Relaxed structures from a DFT study of an O vacancy near the interface of amorphous HfO2 on amorphous Al2O3

They can include metastable forms and reference structures, such as a clean host or a free molecule. Learned potentials proposed many of the starting structures, and made any amorphous part.

A periodic cell (Al104Hf80O315, charge +1, net moment 1 μB), relaxed in HSE06:
499
Lattice="11 11 0 -11 11 0 0 0 23.3476" pbc="T T T"
Al 3.334 7.13 -0.002
Al 3.334 18.098 0.012
O 0.788 4.508 0.107
O -4.377 13.682 0.068
Al -3.111 16.766 0.144
O 0.774 15.496 0.154
Hf 0.105 17.541 0.24
Hf 0.092 6.54 0.261
Hf 1.195 9.487 0.345
Hf 1.221 20.48 0.33
O -8.596 11.169 0.43
Hf 4.715 13.332 0.442
O -1.3 3.06 0.534
O 3.79 5.39 0.455
O 2.41 11.154 0.535
Hf -6.38 13.513 0.465
O -1.315 14.08 0.548
O 3.777 16.386 0.503
O -3.788 7.241 0.566
Hf -6.403 10.083 0.644
O 7.188 7.262 0.778
Hf 8.181 12.837 0.797
Hf 4.54 9.996 0.935
Hf -2.789 12.817 0.879
O 1.783 7.564 1.13
Hf -2.908 8.93 1.077
Hf 8.124 8.968 1.089
O -0.88 19.263 1.141
O -0.898 8.218 1.161
O 1.77 18.562 1.167
O -6.509 7.735 1.269
O 4.452 7.808 1.283
O 8.637 10.992 1.431
O -3.491 4.95 1.536
O 1.044 1.924 1.637
O -4.649 9.932 1.606
O -2.32 10.978 1.55
O 1.013 12.941 1.692
O -3.433 15.963 1.694
Hf 5.419 5.866 1.835
O 6.344 9.862 1.751
Hf -5.631 5.823 1.856
O -6.6 12.215 1.912
O -0.773 5.614 1.975
O 4.4 12.174 1.989
O 5.107 14.749 1.951
O -5.897 14.83 2.023
O -0.7 16.716 2.048
Hf 0.126 3.738 2.157
Hf 0.1 14.789 2.163
O 0.935 9.804 2.366
O -7.464 9.92 2.351
O 0.993 20.791 2.37
O 3.479 9.929 2.615
O 7.067 12.751 2.579
Hf -8.596 11.658 2.68
O -3.898 12.758 2.689
Hf 2.376 11.718 2.753
O 1.676 4.402 3.044
Hf -7.99 8.04 2.959
Hf 2.912 8.002 3.045
O -2.587 8.984 3.144
O 1.68 15.383 3.053
Hf -0.21 19.195 3.126
Hf -0.322 8.312 3.164
O 8.436 9.038 3.154
Hf -2.549 5.241 3.28
O 3.916 6.282 3.288
O 3.969 17.298 3.33
Hf -3.591 10.861 3.35
Hf 7.392 10.887 3.363
O -1.415 3.474 3.518
O -4.346 6.447 3.453
Hf -2.553 16.252 3.46
O -4.42 17.452 3.529
O -1.436 14.489 3.559
O 1.205 7.169 3.68
Hf -5.694 13.635 3.688
Hf 5.303 13.64 3.668
O 1.349 18.121 3.71
O -7.481 12.771 4.106
O 3.5 12.819 4.139
O -1.567 6.928 4.18
O -1.54 17.971 4.195
O -3.87 3.957 4.309
O -9.716 11.828 4.389
O 1.277 11.844 4.441
O -3.908 14.956 4.388
O -2.049 11.515 4.511
O 8.982 11.554 4.454
Hf 2.62 5.171 4.603
O -6.493 15.226 4.632
O 4.52 15.238 4.602
Hf 2.592 16.23 4.585
Hf -3.535 7.906 4.734
Hf 7.475 7.952 4.721
O -4.639 9.735 4.687
O 6.358 9.752 4.709
O -7.715 8.729 4.787
O 3.247 8.531 4.923
O -0.179 20.102 4.926
O -0.228 9.136 4.98
Hf 8.418 13.499 5.037
O 6.473 12.554 5.131
Hf -2.614 13.467 5.062
O -4.562 12.573 5.199
Hf 10.794 11.066 5.43
Hf -0.216 11.094 5.487
O 1.907 3.519 5.558
O 1.927 14.554 5.578
Hf -5.276 16.569 5.621
Hf -5.299 5.551 5.65
O -3.225 17.035 5.707
O -3.272 6.051 5.78
O -5.259 7.58 5.819
O 5.797 7.601 5.89
Hf -6.345 9.3 5.999
Hf 4.644 9.278 6.025
Hf -8.381 12.618 6.049
O -0.942 5.087 6.149
O 1.328 6.052 6.051
Hf -0.487 7.172 6.107
O -6.827 11.275 6.119
O 4.179 11.262 6.095
Hf 2.634 12.649 6.087
O -0.939 16.106 6.145
O 1.314 17.074 6.072
Hf -0.491 18.207 6.12
O -0.707 2.051 6.156
O -2.427 8.605 6.217
O 8.595 8.618 6.204
O -0.722 13.053 6.165
O 3.795 16.921 6.433
O 3.819 5.889 6.453
O -9.592 11.017 6.796
O 1.416 11.021 6.835
O -2.883 3.16 6.895
O -2.871 14.169 6.913
Hf 0.649 4.125 7.016
O -6.665 13.819 7.004
O 4.35 13.801 7.007
Hf 0.656 15.151 7.017
Hf -5.35 12.249 7.202
Hf 5.658 12.228 7.185
O 0.907 8.195 7.33
O 0.913 19.213 7.332
O -1.089 10.611 7.414
O 9.909 10.607 7.381
O -4.744 4.983 7.519
Hf -2.584 5.096 7.483
O -3.26 11.821 7.527
O 7.737 11.806 7.503
O -4.711 16.022 7.5
Hf -2.569 16.103 7.485
Hf -3.067 9.834 7.586
Hf 7.931 9.825 7.585
Hf 2.55 6.947 7.658
O -5.106 10.116 7.674
O 5.888 10.111 7.682
Hf 2.546 17.958 7.674
O 1.605 2.414 7.818
O -7.306 8.701 7.81
O 3.688 8.696 7.836
O 1.597 13.43 7.827
O -1.432 6.923 7.869
O -1.447 17.949 7.87
Hf -1.557 1.782 8.058
Hf -1.559 12.798 8.08
O -0.929 3.791 8.413
O 1.505 5.329 8.408
Hf 0.65 9.932 8.364
O -0.918 14.808 8.414
O 1.5 16.342 8.423
Hf 0.648 20.954 8.355
Hf -6.125 15.05 8.594
Hf 4.886 15.007 8.645
O -7.102 11.803 8.707
O 3.863 11.774 8.686
O 6 13.329 8.938
O -4.993 13.389 8.918
O 4.1 5.905 9.303
O 4.124 16.883 9.311
O -0.014 0.799 9.36
O -2.627 9.225 9.38
O 8.379 9.243 9.386
Hf -6.716 9.926 9.408
Hf 4.262 9.914 9.432
O 0.008 11.806 9.372
O -2.632 5.462 9.535
O -2.608 16.473 9.537
Hf -8.781 12.667 9.606
Hf 2.21 12.652 9.609
O 3.192 3.522 9.68
O -8.871 10.345 9.732
O 3.172 14.506 9.677
O 2.119 10.318 9.762
Hf -1.592 7.323 9.873
O 2.219 7.304 9.946
O -0.026 8.679 9.926
Hf -1.57 18.334 9.877
O 2.26 18.31 9.942
O -0.002 19.685 9.912
O -2.122 2.16 9.979
O -5.223 8.459 10.02
O 5.761 8.451 10.027
O -2.108 13.178 9.992
Hf 2.182 5.228 10.298
Hf 2.201 16.226 10.301
O 5.826 10.919 10.444
O -5.154 10.952 10.434
O 0.783 3.772 10.537
Hf -1.434 4.035 10.506
Hf -1.392 15.052 10.514
O 0.792 14.799 10.583
Hf -5.437 12.91 10.848
O -5.376 15.012 10.764
O 5.589 14.959 10.788
Hf -6.485 7.149 10.868
Hf 4.512 7.131 10.883
Hf 5.587 12.866 10.884
O -0.497 6.031 11.008
O -0.468 17.057 11.016
Hf -3.763 9.609 11.074
Hf 7.229 9.585 11.078
O -7.372 8.97 11.236
Hf -0.828 0.833 11.283
O 3.612 8.939 11.282
Hf -0.809 11.845 11.293
O -7.315 12.526 11.251
O 3.699 12.504 11.253
Hf 1.516 19.897 11.349
Hf 1.492 8.877 11.353
O -2.638 7.862 11.511
O -2.636 18.859 11.499
O 1.263 1.428 11.572
O 1.278 12.445 11.586
O -2.751 11.269 11.767
O 8.225 11.262 11.758
O -2.804 4.388 12.026
Al -4.526 4.743 12.041
O 3.19 5.97 12.048
O -4.879 6.485 12.028
O 6.138 6.515 12.018
O -2.716 15.457 12.034
Al -4.435 15.783 11.982
O 3.213 16.946 12.026
O -0.851 2.686 12.111
O -0.027 10.119 12.128
O -0.841 13.694 12.112
O -0.036 21.106 12.108
Al 0.856 3.145 12.193
Al 0.861 14.164 12.242
Al -8.283 12.19 12.719
Al 2.728 12.199 12.73
O 6.451 13.035 12.711
O -4.543 13.087 12.661
Al -0.282 6.243 12.765
O 1.08 7.437 12.839
Al -0.253 17.272 12.773
O 1.118 18.447 12.826
Al -3.537 7.315 12.979
O -4.186 9.083 13.001
O 6.865 9.091 13.033
Al -3.516 18.326 12.988
O 0.619 4.74 13.062
O 0.623 15.764 13.12
O -8.895 10.446 13.221
O 2.214 2.892 13.347
O 2.095 10.482 13.275
Al 8.086 12.281 13.329
Al -2.895 12.351 13.306
O 2.211 13.883 13.392
O -1.963 6.264 13.549
O -6.756 11.62 13.599
O 4.253 11.61 13.622
O -1.929 17.347 13.577
Al 2.73 17.618 13.634
Al 2.689 6.64 13.664
O 9.79 11.709 13.674
O -1.205 11.752 13.699
O -4.483 4.542 13.835
O -4.409 15.653 13.776
Al -2.689 4.501 13.918
Al 0.294 10.687 13.899
Al 0.307 21.65 13.877
O -7.46 8.196 14.02
Al -2.625 15.563 13.967
Al -5.4 12.547 14.147
O 3.468 8.197 14.17
Al 5.618 12.504 14.2
O -2.417 2.777 14.296
Al -7.435 10.026 14.258
Al 3.554 10.028 14.284
O -2.397 13.829 14.282
O -4.002 11.495 14.504
O 4.35 16.859 14.528
Al 1.452 4.057 14.611
O 4.283 5.898 14.556
Al -4.203 9.737 14.647
O 6.999 11.428 14.554
O -4.269 7.306 14.748
Al 6.822 9.654 14.72
Al 1.48 15.103 14.685
O 6.767 7.34 14.77
O 0.842 1.205 14.863
Al -0.813 2.079 14.867
Al -0.832 13.127 14.942
O 1.757 5.836 15.049
Al -6.119 7.527 15.05
O 0.8 12.207 14.952
Al -5.634 15.611 14.977
Al 4.902 7.531 15.143
Al 5.341 15.567 15.128
O 1.924 16.852 15.07
O -0.25 9.673 15.242
O -0.217 20.645 15.233
O -0.229 3.787 15.298
O -5.846 9.549 15.305
O 5.146 9.483 15.35
O -5.832 13.843 15.277
O 5.223 13.73 15.445
O -0.197 14.812 15.37
O -2.83 9.223 15.631
O -7.937 10.888 15.744
O -2.699 5.169 15.809
O 8.164 9.197 15.802
O 3.105 10.909 15.774
O -2.573 16.215 15.813
Al -2.869 7.356 15.932
Al -2.768 18.273 15.913
O 2.317 3.225 15.971
Al -8.849 12.373 16.033
Al 2.156 12.393 16.036
O 2.388 14.227 15.988
O -1.109 7.062 16.2
O -1.004 18.095 16.23
O 9.688 12.23 16.334
Al -0.984 4.991 16.413
Al -1.787 10.479 16.389
O -1.454 12.259 16.361
Al -0.115 8.495 16.518
Al 9.283 10.465 16.48
Al -0.771 16.186 16.464
Al 0.054 19.486 16.526
O -6.672 7.373 16.718
O -5.186 15.849 16.704
Al 1.705 6.206 16.754
Al 2.245 17.277 16.804
O 4.705 7.198 16.879
O 5.812 15.839 16.876
Al 4.265 10.343 17.024
Al -6.643 10.46 16.962
Al -5.533 13.645 17.1
O 1.452 7.9 17.166
Al 5.461 13.36 17.229
O 1.631 18.945 17.156
Al -3.463 4.517 17.307
O -5.804 11.96 17.31
O -3.785 13.972 17.362
Al -3.432 15.803 17.383
O 0.73 16.502 17.351
O 0.329 5.398 17.502
O -3.677 7.346 17.524
O 5.354 11.674 17.522
O -3.545 17.974 17.539
Al -2.603 12.718 17.591
Al 8.728 12.891 17.625
O 7.147 13.754 17.583
Al 2.524 3.421 17.738
O -1.69 3.792 17.688
O 2.851 5.334 17.703
O -0.771 9.726 17.667
O -3.088 11.034 17.653
O 2.511 12.567 17.735
O -0.598 20.747 17.68
Al 4.588 5.587 17.78
O 8.1 11.171 17.767
O -8.539 12.615 17.759
Al 2.531 14.415 17.771
Al -5.408 7.751 17.855
O 3.175 16.208 17.892
O 5.395 9.403 18.026
O -5.52 9.483 18.023
O -1.379 15.444 18.012
Al 5.905 7.781 18.124
O -8.044 10.147 18.135
O 2.841 10.084 18.155
O -6.684 14.565 18.295
O 4.35 14.184 18.41
Al 4.869 16.033 18.426
Al 6.671 10.521 18.549
Al 2.051 8.661 18.682
Al 2.214 19.69 18.664
Al -4.2 10.348 18.789
O 1.191 14.537 18.948
O -3.219 5.23 18.951
Al 0.183 16.014 19.022
O 1.275 3.476 19.064
Al 0.407 5.028 19.224
O 5.284 6.463 19.194
O -5.623 6.606 19.158
Al -0.366 10.435 19.245
Al 2.631 11.524 19.238
Al -8.229 11.553 19.233
O -2.035 13.094 19.185
O -3.346 16.117 19.177
O -1.457 1.98 19.316
Al -3.032 7.09 19.284
O 7.317 8.802 19.325
Al -2.927 17.899 19.35
Al -0.193 21.382 19.282
Al -2.19 3.89 19.52
O 0.802 11.695 19.521
O -1.332 7.069 19.598
O -3.54 8.955 19.641
O -1.263 18.077 19.594
O 0.661 9.069 19.696
O -10.024 11.695 19.661
Al -2.176 14.851 19.663
O 0.81 20.021 19.7
O 3.09 7.98 19.902
O 3.119 18.839 19.883
Al 0.291 2.307 20.028
O 1.157 6.394 19.958
O 1.105 17.246 19.962
O 6.724 11.414 20.135
O -4.446 11.555 20.16
O -7.192 12.763 20.193
Al 0.995 13.338 20.229
Al -6.862 14.466 20.156
O 5.384 15.442 20.193
O 2.736 12.983 20.297
Al 3.974 14.204 20.339
O -0.695 4.225 20.433
O 9.494 10.675 20.399
O -1.607 10.843 20.404
Al -0.016 7.656 20.498
O -7.285 10.404 20.507
O 3.785 10.665 20.482
Al 8.318 12.199 20.513
O -5.41 15.291 20.546
Al 0.09 18.609 20.48
Al -2.819 12.33 20.638
O -0.677 15.219 20.559
O 7.81 13.981 20.652
Al 2.692 17.27 20.748
Al 2.775 6.4 20.756
O 3.008 4.601 20.93
Al 5.773 6.036 21.007
Al -5.259 6.069 20.959
O -3.749 6.991 21.011
Al -6.074 11.576 21.018
O -3.751 18.032 20.992
Al 7.195 8.784 21.118
Al 3.974 8.939 21.132
O -3.026 14.11 21.108
O 2.998 15.509 21.093
Al -7.004 8.772 21.179
Al 5.263 11.342 21.252
Al -3.848 8.713 21.361
O 5.078 13.251 21.352
O 5.634 9.416 21.577
Al 6.412 14.45 21.561
O -6.679 6.9 21.692
O 4.35 6.97 21.684
O 0.374 2.411 21.827
O -5.415 9.262 21.931
O 0.478 13.403 21.937
Al -4.495 14.603 21.897
Al -1.463 10.64 22.144
O 0.116 8.099 22.204
Al 9.551 10.594 22.16
O 0.141 19.12 22.187
O -4.542 5.049 22.332
O 8.548 12.037 22.271
Al -0.604 3.871 22.415
O 1.973 6.331 22.373
O -2.57 9.294 22.443
O 8.344 9.309 22.393
O -2.567 11.97 22.389
Al -0.634 14.857 22.373
O 1.956 17.315 22.407
O -4.522 16.228 22.604
O -1.519 5.489 22.666
Al 2.528 4.57 22.771
O -7.912 8.897 22.772
O 3.116 8.96 22.756
O -6.066 11.698 22.764
O -1.518 16.549 22.752
O 0.078 10.937 22.887
O -10.918 10.952 22.892
Al 2.516 15.535 22.877
O 5.134 11.442 23.016
O 2.752 2.805 23.071
Al 1.312 1.536 23.214
O 6.658 13.694 23.214
O 2.842 13.781 23.211
Al -3.192 5.701 23.284
Al 1.363 12.554 23.302

A periodic cell (Al104Hf80O315), relaxed in HSE06:
499
Lattice="11 11 0 -11 11 0 0 0 23.3476" pbc="T T T"
Al 3.298 7.194 0.034
Al 3.294 18.173 0.022
O 0.721 4.551 0.179
O 0.755 15.53 0.151
Hf 0.042 17.564 0.236
Hf 0.01 6.59 0.253
Hf 1.189 9.537 0.34
Hf 1.164 20.509 0.341
Hf 4.701 13.295 0.433
Hf -6.309 13.416 0.442
O -1.319 3.069 0.498
O -8.618 11.178 0.522
O 2.406 11.2 0.52
O -1.324 14.086 0.51
O 3.756 16.47 0.523
O 3.733 5.49 0.569
O -3.888 7.257 0.613
O 7.12 7.282 0.619
Hf -2.806 12.83 0.805
Hf 8.169 12.844 0.792
Hf -6.513 10.077 0.905
Hf 4.514 10.015 0.982
Hf -2.968 8.952 1.062
Hf 8.07 8.963 1.084
O -0.934 19.254 1.145
O 1.721 7.655 1.188
O -0.988 8.235 1.156
O 1.735 18.614 1.151
O 4.417 7.844 1.345
O -6.59 7.856 1.312
O -2.388 10.983 1.477
O 8.588 10.99 1.468
O -3.548 4.981 1.59
O -3.534 16.006 1.579
O 0.976 1.949 1.714
O -4.7 9.908 1.707
O 0.993 12.967 1.677
O 6.316 9.837 1.803
Hf -5.657 5.83 1.852
Hf 5.355 5.87 1.87
O -6.615 12.153 1.946
O -0.851 5.643 2.019
O 4.396 12.135 1.99
O -5.928 14.797 1.978
O 5.051 14.755 1.951
O -0.814 16.663 2.012
Hf 0.059 3.795 2.167
Hf 0.077 14.795 2.151
O 0.824 9.922 2.33
O 0.887 20.853 2.355
O 3.384 9.939 2.63
O -7.563 9.953 2.592
O -3.939 12.771 2.607
O 7.051 12.763 2.6
Hf -8.641 11.733 2.752
Hf 2.343 11.747 2.75
Hf 2.904 19.022 3.034
O 1.619 4.448 3.069
Hf 2.871 8.005 3.08
Hf -0.372 8.403 3.143
O -2.603 9.038 3.144
O 1.632 15.423 3.066
Hf -0.33 19.329 3.149
O 8.442 9.035 3.16
Hf -2.582 5.277 3.331
O 3.891 6.292 3.337
Hf -2.572 16.272 3.319
O 3.894 17.293 3.304
Hf -3.615 10.902 3.358
Hf 7.391 10.902 3.372
O -1.469 3.495 3.537
O -4.413 6.467 3.492
O -1.459 14.5 3.526
O -4.404 17.472 3.5
O 1.132 7.258 3.716
Hf -5.691 13.645 3.671
Hf 5.3 13.651 3.666
O 1.197 18.194 3.694
O -7.497 12.828 4.123
O 3.493 12.835 4.13
O -1.596 6.987 4.176
O -1.582 17.963 4.186
O -3.92 3.961 4.338
O -3.905 14.974 4.335
O 1.267 11.877 4.446
O -2.04 11.573 4.476
O 8.977 11.569 4.475
O -9.716 11.847 4.455
Hf 2.627 5.139 4.627
O -6.475 15.233 4.624
O 4.509 15.249 4.604
Hf 2.603 16.187 4.608
Hf -3.546 7.937 4.732
Hf 7.468 7.94 4.739
O -4.662 9.751 4.689
O 6.364 9.752 4.722
O 3.226 8.549 4.95
O -7.761 8.571 4.906
O -0.268 9.188 4.982
O -0.232 20.153 4.973
O -4.541 12.569 5.148
O 6.465 12.553 5.142
Hf -2.606 13.518 5.051
Hf 8.392 13.511 5.054
Hf -0.229 11.13 5.489
Hf 10.775 11.104 5.484
O 1.907 3.504 5.575
Hf -5.288 5.558 5.646
O 1.917 14.534 5.579
O -3.254 6.04 5.737
Hf -5.276 16.564 5.653
O -3.25 17.054 5.759
O -5.236 7.589 5.868
O 5.766 7.591 5.866
O 1.336 6.051 6.04
Hf -6.356 9.285 6.011
Hf 4.647 9.287 6.023
O -0.934 5.094 6.129
Hf -0.462 7.184 6.065
O -6.819 11.267 6.088
O 4.181 11.269 6.09
Hf -8.369 12.622 6.096
Hf 2.635 12.642 6.09
O -0.94 16.097 6.147
O 1.32 17.066 6.053
Hf -0.482 18.189 6.098
O -0.714 2.075 6.18
O -2.445 8.618 6.223
O 8.579 8.616 6.226
O -0.718 13.09 6.178
O 3.805 16.897 6.448
O 3.817 5.87 6.468
O -9.587 11.019 6.833
O 1.413 11.031 6.823
O -2.884 3.178 6.911
O -2.888 14.179 6.91
Hf 0.642 4.126 7.02
O -6.653 13.811 7.002
O 4.36 13.816 7.004
Hf 0.645 15.134 7.021
Hf -5.347 12.238 7.191
Hf 5.655 12.237 7.194
O 0.92 8.213 7.301
O 0.909 19.212 7.323
O -1.096 10.633 7.413
O 9.906 10.626 7.409
O -4.721 5.009 7.519
Hf -2.566 5.118 7.477
O -3.269 11.825 7.509
O 7.735 11.821 7.51
O -4.718 16.01 7.524
Hf -2.57 16.113 7.492
Hf -3.071 9.839 7.591
Hf 7.931 9.836 7.594
Hf 2.548 6.96 7.655
O -5.112 10.116 7.673
O 5.89 10.113 7.682
Hf 2.545 17.963 7.659
O 1.606 2.42 7.833
O -1.404 6.933 7.844
O -7.302 8.699 7.827
O 3.707 8.692 7.835
O 1.612 13.428 7.832
O -1.421 17.936 7.866
Hf -1.567 1.8 8.085
Hf -1.572 12.802 8.085
O -0.921 3.805 8.42
O 1.518 5.326 8.394
Hf 0.652 9.942 8.359
O -0.924 14.804 8.424
O 1.513 16.332 8.403
Hf 0.646 20.944 8.373
Hf -6.118 15.033 8.62
Hf 4.899 15.025 8.636
O -7.117 11.786 8.68
O 3.886 11.782 8.678
O 6.01 13.348 8.935
O -4.994 13.362 8.921
O 4.133 5.896 9.313
O 4.136 16.886 9.313
O -0.001 0.81 9.375
O -2.611 9.225 9.375
O 8.398 9.24 9.383
Hf -6.714 9.918 9.417
Hf 4.291 9.915 9.422
O 0.009 11.812 9.368
O -2.609 5.48 9.527
O -2.61 16.475 9.542
Hf 2.227 12.65 9.613
Hf -8.778 12.655 9.616
O 3.191 3.511 9.677
O -8.87 10.338 9.745
O 2.133 10.331 9.739
O 3.196 14.505 9.68
Hf -1.568 7.327 9.86
O 2.215 7.3 9.907
O -0.006 8.685 9.909
Hf -1.568 18.325 9.875
O 2.244 18.304 9.919
O 0 19.677 9.924
O -2.116 2.18 9.997
O 5.801 8.45 10.02
O -5.213 8.45 10.014
O -2.118 13.172 9.995
Hf 2.202 5.234 10.286
Hf 2.206 16.225 10.287
O -5.141 10.936 10.423
O 5.857 10.933 10.433
Hf -1.409 4.056 10.526
Hf -1.404 15.047 10.526
O 0.795 3.808 10.575
O 0.797 14.797 10.57
O -5.378 14.98 10.789
O 5.625 14.972 10.795
Hf -6.461 7.132 10.873
Hf 4.56 7.124 10.878
Hf -5.408 12.888 10.859
Hf 5.598 12.882 10.882
O -0.486 6.048 11.022
O -0.476 17.042 11.016
Hf -3.749 9.592 11.07
Hf 7.255 9.599 11.079
O 3.638 8.934 11.22
O -7.366 8.95 11.231
O -7.291 12.509 11.245
Hf -0.8 0.851 11.305
Hf 1.525 8.869 11.341
Hf -0.789 11.834 11.293
O 3.716 12.493 11.254
Hf 1.522 19.88 11.351
O -2.626 7.853 11.491
O -2.621 18.863 11.501
O 1.287 1.455 11.585
O 1.293 12.444 11.584
O -2.731 11.248 11.76
O 8.254 11.27 11.773
O -2.752 4.43 12.049
O 3.212 5.952 12.002
O -4.859 6.478 12.023
O 6.157 6.478 12.025
O -2.742 15.42 12.046
O 3.205 16.948 12.004
O -0.828 2.709 12.113
Al -4.482 4.736 12.062
O 0 10.104 12.102
O -0.825 13.688 12.111
Al -4.471 15.734 12.054
O -0.004 21.116 12.109
Al 0.875 3.182 12.241
Al 0.877 14.17 12.232
Al -8.258 12.207 12.729
Al 2.741 12.2 12.736
O -4.505 13.058 12.664
O 6.47 13.065 12.702
Al -0.253 6.261 12.779
O 1.117 7.435 12.825
Al -0.255 17.258 12.773
O 1.113 18.435 12.826
Al -3.513 7.306 12.97
O -4.163 9.068 12.994
O 6.841 9.076 13.003
Al -3.506 18.311 12.98
O 0.646 4.769 13.126
O 0.636 15.761 13.115
O 2.135 10.449 13.222
O -8.874 10.469 13.234
Al -2.862 12.307 13.314
Al 8.123 12.318 13.332
O 2.23 2.89 13.384
O 2.239 13.899 13.368
O -1.934 6.321 13.574
Al 2.742 6.59 13.63
O -6.728 11.617 13.601
O 4.251 11.631 13.65
O -1.929 17.319 13.56
Al 2.73 17.595 13.625
O -1.165 11.713 13.676
O 9.837 11.738 13.673
O -4.414 15.569 13.843
O -4.419 4.577 13.857
Al 0.346 10.649 13.873
Al -10.661 10.667 13.883
Al -2.63 4.529 13.977
O -7.471 8.188 13.989
O 3.543 8.181 13.99
Al -2.626 15.521 13.967
Al -5.355 12.521 14.141
Al -7.412 10.017 14.246
Al 5.629 12.527 14.195
O -2.368 2.797 14.293
Al 3.58 10.006 14.267
O -2.361 13.784 14.284
O 4.379 5.844 14.468
O -3.974 11.443 14.502
O 7.022 11.454 14.524
O 4.367 16.848 14.456
Al 1.52 4.076 14.708
O -4.252 7.289 14.734
O 6.754 7.295 14.74
Al -4.166 9.677 14.659
Al 6.83 9.686 14.671
Al 1.512 15.072 14.685
O 0.854 1.182 14.929
Al -0.781 2.107 14.922
O 0.872 12.183 14.881
Al -0.774 13.094 14.905
Al -6.118 7.51 15.001
Al 4.889 7.508 15.013
O 1.962 5.824 15.084
Al -5.604 15.589 15.125
Al 5.37 15.593 15.117
O 1.946 16.82 15.075
O -0.177 9.612 15.211
O -0.189 20.624 15.21
O -5.829 9.478 15.279
O 5.172 9.484 15.293
O -0.173 3.797 15.36
O -5.739 13.75 15.357
O 5.217 13.784 15.387
O -0.172 14.786 15.353
O -2.776 9.157 15.62
O 8.225 9.164 15.625
O -2.577 5.179 15.812
O 3.075 10.804 15.783
O -7.881 10.854 15.76
O -2.565 16.186 15.784
Al -2.791 7.275 15.878
Al -2.796 18.288 15.89
O 2.405 3.182 16.012
Al 2.188 12.332 16.04
O 2.395 14.184 15.996
Al -8.808 12.353 16.058
O -1.021 7.054 16.215
O -1.028 18.07 16.215
O -1.327 12.189 16.322
O 9.618 12.202 16.317
Al -1.671 10.393 16.35
Al 9.315 10.407 16.359
Al -0.768 16.166 16.435
Al -0.744 5.17 16.461
Al 0.055 8.43 16.507
Al 0.041 19.45 16.505
O -6.72 7.294 16.656
O 4.28 7.334 16.669
Al 2.304 6.242 16.824
O -5.12 15.943 16.833
Al 2.258 17.237 16.811
O 5.82 15.874 16.871
Al -6.663 10.28 16.979
Al 4.34 10.29 17.006
Al -5.43 13.313 17.104
O 1.605 18.902 17.144
O 1.619 7.903 17.162
Al 5.492 13.387 17.159
Al -3.402 4.664 17.325
O 5.298 11.713 17.347
O -3.716 13.836 17.308
Al -3.376 15.656 17.311
O 0.751 5.48 17.362
O -5.584 11.625 17.411
O 7.232 13.851 17.356
O 0.707 16.481 17.358
O -3.665 7.143 17.459
O -3.641 18.167 17.482
O -0.644 9.679 17.629
O -2.965 10.977 17.607
O 8 10.965 17.602
Al 8.487 12.644 17.557
Al -2.452 12.651 17.558
O -0.625 20.726 17.635
Al 2.671 3.359 17.806
Al -5.409 7.58 17.78
Al 5.599 7.587 17.794
O -8.456 12.52 17.765
O 2.455 12.54 17.752
Al 2.5 14.378 17.791
O 3.203 5.176 17.933
O -1.44 15.379 17.948
O 3.161 16.159 17.916
O -1.359 4.378 17.973
O -5.534 9.282 17.983
O 5.519 9.311 18.017
O -8.058 10.051 18.166
O 2.954 10.062 18.205
O -6.505 14.154 18.188
O 4.389 14.153 18.408
Al -6.086 15.912 18.442
Al 4.874 15.963 18.445
Al -4.245 10.322 18.589
Al 2.105 8.651 18.69
Al 6.855 10.245 18.687
Al 2.103 19.645 18.67
O 1.275 3.498 18.987
Al 0.238 4.958 19.025
O 1.128 14.532 18.963
Al 0.096 16.027 19.031
O -1.885 2.055 19.116
O -3.371 5.131 19.053
O -3.435 16.107 19.061
O -5.693 6.561 19.157
O 5.327 6.556 19.159
Al -3.039 7.005 19.244
Al -0.324 10.363 19.233
Al -8.242 11.486 19.243
Al 2.67 11.498 19.249
O -1.899 13.049 19.152
Al -0.261 21.403 19.244
Al -3.022 17.969 19.26
O -1.352 7.035 19.543
O -3.487 8.91 19.462
O 7.652 8.871 19.502
O -1.302 17.865 19.502
Al -2.161 3.852 19.577
O -10.051 11.623 19.615
O 0.838 11.625 19.564
Al -2.255 14.823 19.599
O 0.684 8.999 19.688
O 0.672 19.973 19.667
O 3.029 18.865 19.915
O 1.07 6.257 19.977
O 3.04 7.916 19.958
O 1.063 17.219 19.983
O -4.366 11.43 20.1
O 6.705 11.428 20.087
Al 0.991 13.292 20.204
Al 1.137 2.29 20.252
O -8.078 12.966 20.341
O 2.744 12.989 20.279
O -5.768 15.42 20.256
O 5.348 15.429 20.257
O -1.585 10.766 20.373
O 9.482 10.809 20.384
Al 3.972 14.204 20.384
Al -0.025 18.549 20.446
O -0.714 4.234 20.545
Al -0.027 7.579 20.462
O -7.2 10.531 20.481
O 3.775 10.647 20.536
Al -2.785 12.271 20.527
Al 8.265 12.29 20.516
O -0.81 15.208 20.561
Al 2.642 6.327 20.811
O -3.306 14.006 20.815
Al 2.648 17.278 20.764
O 7.849 14.055 20.854
Al -7.029 14.241 20.897
Al -5.285 6.085 20.964
Al 5.698 6.091 20.951
O -3.766 6.998 20.973
O -3.759 17.992 20.984
Al -7.047 8.79 21.138
Al 3.971 8.893 21.142
O 2.981 15.527 21.122
O 2.849 4.562 21.219
Al -3.753 8.726 21.177
Al 7.24 8.726 21.202
Al -5.704 11.071 21.227
Al 5.284 11.306 21.247
O 5.07 13.248 21.415
O 5.655 9.38 21.528
O -5.356 9.318 21.625
Al 6.39 14.494 21.628
O -6.691 6.966 21.698
O 4.301 6.962 21.72
Al -4.694 14.504 21.703
O 0.522 2.429 21.92
O 0.493 13.44 21.914
Al -1.459 10.63 22.115
Al 9.53 10.641 22.127
O 0.041 8.121 22.177
O 0.051 19.087 22.154
Al -0.616 3.887 22.348
O -2.514 12.023 22.295
O 8.462 12.019 22.296
O -4.604 5.106 22.389
O -2.639 9.33 22.417
O 8.379 9.322 22.426
Al -0.626 14.884 22.357
O -4.594 16.131 22.388
O 1.937 17.355 22.421
O 1.907 6.412 22.469
O -1.57 5.549 22.724
O -1.561 16.555 22.729
O -7.906 8.978 22.759
O 3.128 8.992 22.791
O -10.956 10.967 22.911
O 0.067 10.972 22.872
O -5.954 11.536 22.886
Al 2.51 15.581 22.9
Al 2.457 4.627 22.985
O 5.173 11.402 23.026
O 2.836 13.825 23.236
Al 1.325 1.579 23.325
O 2.777 2.85 23.287
Al -3.235 5.726 23.335
Al 1.354 12.592 23.287
O -4.36 13.693 23.297
O 6.623 13.739 23.289
Al -3.229 16.758 23.322
